Relaxed structures from a DFT study of these cases:
- the sublimation Ga2(tBu)4(C2H4N)2(s) → Ga2(tBu)4(C2H4N)2(g) (C2H4N has SMILES [CH-]=NC); molecular crystal, 2 formula units per primitive cell
- the sublimation 1/2 Ga2(tBu)4(C2H4N)2(s) → GaC10H22N(g) (C2H4N has SMILES [CH-]=NC); molecular crystal, 2 formula units per primitive cell
- solid Ga2(tBu)4(C2H4N)2 (C2H4N has SMILES [CH-]=NC); molecular crystal, 2 formula units per primitive cell
- gaseous Ga2(tBu)4(C2H4N)2 (C2H4N has SMILES [CH-]=NC); 2 formula units per primitive cell
- gaseous GaC10H22N, the monomer of Ga2(tBu)4(C2H4N)2 (C2H4N has SMILES [CH-]=NC); 2 formula units per primitive cell

They can include metastable forms, forms that only their symmetry keeps from distorting, and reference structures, such as a clean host or a free molecule. Many lattices were held, and may come from another functional.

The crystal (GaC10H22N), relaxed in rev-vdW-DF2 with the lattice free:
{"group": "P2_1/c", "cell": {"a": 8.729, "b": 12.257, "c": 11.71, "beta": 108.0}, "sites": [["C", "4e", 0.0102, 0.5673, 0.7034], ["C", "4e", 0.0389, 0.1285, 0.4638], ["C", "4e", 0.0424, 0.6301, 0.3389], ["C", "4e", 0.1135, 0.5238, 0.3076], ["C", "4e", 0.2677, 0.1781, 0.6286], ["C", "4e", 0.2678, 0.0032, 0.9093], ["C", "4e", 0.3389, 0.746, 0.164], ["C", "4e", 0.353, 0.6252, 0.1344], ["C", "4e", 0.3542, 0.6165, 0.0044], ["C", "4e", 0.4888, 0.0797, 0.2815], ["Ga", "4e", 0.1522, 0.5481, 0.1471], ["H", "4e", 0.0182, 0.6218, 0.4262], ["H", "4e", 0.0325, 0.1469, 0.7744], ["H", "4e", 0.0371, 0.5772, 0.6173], ["H", "4e", 0.0568, 0.213, 0.4351], ["H", "4e", 0.0734, 0.1506, 0.229], ["H", "4e", 0.1245, 0.7001, 0.3468], ["H", "4e", 0.1254, 0.5491, 0.7729], ["H", "4e", 0.2281, 0.7161, 0.6048], ["H", "4e", 0.24, 0.0161, 0.9948], ["H", "4e", 0.2447, 0.6522, 0.9412], ["H", "4e", 0.2527, 0.2426, 0.0818], ["H", "4e", 0.2624, 0.1902, 0.7205], ["H", "4e", 0.3274, 0.0781, 0.8919], ["H", "4e", 0.3402, 0.7416, 0.7577], ["H", "4e", 0.3568, 0.5634, 0.4254], ["H", "4e", 0.3629, 0.5313, 0.9764], ["H", "4e", 0.3849, 0.1235, 0.2963], ["H", "4e", 0.3871, 0.1443, 0.6358], ["H", "4e", 0.4413, 0.7069, 0.6514], ["H", "4e", 0.4591, 0.6616, 0.9929], ["H", "4e", 0.4711, 0.5076, 0.7965], ["H", "4e", 0.4797, 0.0897, 0.1861], ["N", "4e", 0.1424, 0.1008, 0.5648]]}

A free molecule (20 C, 2 Ga, 44 H and 2 N atoms), relaxed in rev-vdW-DF2:
68
pbc="F F F"
H 0.883 -2.647 -0.23
H -0.883 2.647 0.23
H -2.958 2.378 0.209
H -3.563 0.757 0.708
H -3.403 1.143 -1.019
H 2.958 -2.378 -0.209
H 3.563 -0.757 -0.708
H 3.403 -1.143 1.019
H -1.544 -1.412 -4.108
H -0.159 -1.284 -2.994
H -1.386 0.003 -3.038
H -2.372 -3.922 -1.416
H -0.725 -3.589 -2.009
H -2.079 -3.697 -3.156
H -3.792 -0.502 -2.281
H -4.188 -2.064 -1.526
H -3.835 -1.973 -3.268
H -4.152 -2.744 2.291
H -3.951 -3.033 0.546
H -4.313 -1.397 1.141
H -0.456 -3.252 1.981
H -1.641 -4.103 0.957
H -1.967 -3.869 2.691
H -2.501 -0.143 2.584
H -0.932 -0.928 2.869
H -2.404 -1.576 3.632
H 1.544 1.412 4.108
H 0.159 1.284 2.994
H 1.386 -0.003 3.038
H 2.372 3.922 1.416
H 0.725 3.589 2.009
H 2.079 3.697 3.156
H 3.792 0.502 2.281
H 4.188 2.064 1.526
H 3.835 1.973 3.268
H 4.152 2.744 -2.291
H 3.951 3.033 -0.546
H 4.313 1.397 -1.141
H 0.456 3.252 -1.981
H 1.641 4.103 -0.957
H 1.967 3.869 -2.691
H 2.501 0.143 -2.584
H 0.932 0.928 -2.869
H 2.404 1.576 -3.632
C 0.583 -1.579 -0.119
C -0.583 1.579 0.119
N -1.583 0.774 -0.022
N 1.583 -0.774 0.022
C -2.952 1.302 -0.028
C 2.952 -1.302 0.028
C -1.24 -1.09 -3.091
C -1.79 -3.337 -2.148
C -3.545 -1.576 -2.274
C -3.74 -2.315 1.354
C -1.534 -3.388 1.79
C -2.004 -1.121 2.703
C 1.24 1.09 3.091
C 1.79 3.337 2.148
C 3.545 1.576 2.274
C 3.74 2.315 -1.354
C 1.534 3.388 -1.79
C 2.004 1.121 -2.703
C -2.055 -1.829 -2.025
C -2.239 -2.051 1.51
C 2.055 1.829 2.025
C 2.239 2.051 -1.51
Ga -1.417 -1.266 -0.178
Ga 1.417 1.266 0.178

A free molecule (20 C, 2 Ga, 44 H and 2 N atoms), relaxed in rev-vdW-DF2:
68
pbc="F F F"
H 0.812 -2.678 -0.07
H -0.812 2.678 0.07
H -2.877 2.479 -0.181
H -3.503 1.069 0.743
H -3.424 0.99 -1.029
H 3.424 -0.99 1.029
H 2.877 -2.479 0.181
H 3.503 -1.069 -0.743
H -2.195 0.287 -2.852
H -2.028 -1 -4.067
H -0.627 -0.518 -3.079
H -0.309 -2.954 -2.464
H -1.749 -3.409 -3.405
H -1.621 -3.884 -1.694
H -4.185 -1.071 -1.785
H -3.932 -2.784 -1.378
H -3.937 -2.266 -3.08
H -2.477 -4.038 2.34
H -1.018 -3.831 1.344
H -2.613 -3.992 0.567
H -1.649 -0.399 2.84
H -0.467 -1.723 2.715
H -1.957 -1.945 3.668
H -3.981 -0.668 1.815
H -4.178 -2.272 2.544
H -4.361 -2.07 0.785
H 0.627 0.518 3.079
H 2.195 -0.287 2.852
H 2.028 1 4.067
H 1.621 3.884 1.694
H 0.309 2.954 2.464
H 1.749 3.409 3.405
H 4.185 1.071 1.785
H 3.932 2.784 1.378
H 3.937 2.266 3.08
H 4.361 2.07 -0.785
H 3.981 0.668 -1.815
H 4.178 2.272 -2.544
H 1.018 3.831 -1.344
H 2.613 3.992 -0.567
H 2.477 4.038 -2.34
H 1.649 0.399 -2.84
H 0.467 1.723 -2.715
H 1.957 1.945 -3.668
C 0.543 -1.597 -0.056
C -0.543 1.597 0.056
N -1.564 0.813 -0.048
N 1.564 -0.813 0.048
C -2.916 1.379 -0.134
C 2.916 -1.379 0.134
C -1.715 -0.686 -3.05
C -1.405 -3.07 -2.406
C -3.616 -1.976 -2.058
C -2.081 -3.55 1.426
C -1.545 -1.494 2.742
C -3.776 -1.739 1.657
C 1.715 0.686 3.05
C 1.405 3.07 2.406
C 3.616 1.976 2.058
C 3.776 1.739 -1.657
C 2.081 3.55 -1.426
C 1.545 1.494 -2.742
C -2.101 -1.754 -2.023
C -2.279 -2.028 1.508
C 2.101 1.754 2.023
C 2.279 2.028 -1.508
Ga -1.446 -1.233 -0.169
Ga 1.446 1.233 0.169

A free molecule (10 C, 1 Ga, 22 H and 1 N atoms), relaxed in rev-vdW-DF2:
34
pbc="F F F"
H -1.655 0.593 2.789
H -1.908 2.857 3
H -0.52 3.763 2.291
H -2.048 3.675 1.399
H 3.421 0.215 1.798
H 1.851 0.141 2.64
H 2.176 1.455 1.488
H 1.657 -2.632 0.058
H 1.526 -2.269 1.8
H 3.102 -2.166 0.985
H 2.378 0.935 -1.036
H 2.158 -0.734 -1.619
H 3.598 -0.308 -0.666
H -1.501 -2.155 -2.788
H -1.101 -2.779 -1.171
H 0.157 -1.994 -2.161
H -3.1 0.383 -0.506
H -3.039 -1.37 -0.202
H -3.396 -0.764 -1.838
H 0.049 0.541 -2.617
H -1.275 1.514 -1.929
H -1.611 0.343 -3.23
N -0.901 1.922 1.367
C -1.104 0.747 1.832
Ga -0.196 -0.217 0.358
C -1.375 3.109 2.062
C 2.331 0.381 1.677
C 2.019 -1.968 0.86
C 2.509 -0.127 -0.77
C -0.907 -1.951 -1.874
C -2.784 -0.583 -0.931
C -1.01 0.516 -2.314
C 1.79 -0.484 0.536
C -1.295 -0.588 -1.287

A free molecule (10 C, 1 Ga, 22 H and 1 N atoms), relaxed in rev-vdW-DF2:
34
pbc="F F F"
H -2.213 0.354 -1.997
H -3.12 -1.171 -3.264
H -1.981 -2.523 -3.62
H -3.268 -2.768 -2.434
H 0.83 3.757 1.009
H 0.838 2.25 1.957
H -0.694 2.895 1.313
H 2.31 1.248 -1.395
H 2.604 1.269 0.363
H 2.585 2.792 -0.558
H -1.115 2.892 -1.24
H 0.104 2.211 -2.342
H 0.434 3.735 -1.481
H 1.521 -3.069 1.138
H 2.124 -1.732 0.132
H 0.696 -2.672 -0.394
H 1.933 -0.173 2.195
H 1.331 -1.552 3.144
H 0.388 -0.046 3.073
H -1.516 -2.476 0.861
H -1.663 -1.409 2.285
H -0.675 -2.885 2.383
N -1.656 -1.623 -1.761
C -1.579 -0.385 -1.445
Ga -0.237 0.141 -0.057
C -2.559 -2.022 -2.827
C 0.377 2.748 1.09
C 2.101 1.799 -0.463
C -0.033 2.734 -1.382
C 1.204 -2.234 0.48
C 1.02 -0.723 2.476
C -0.968 -2.05 1.715
C 0.596 1.968 -0.213
C 0.279 -1.283 1.259
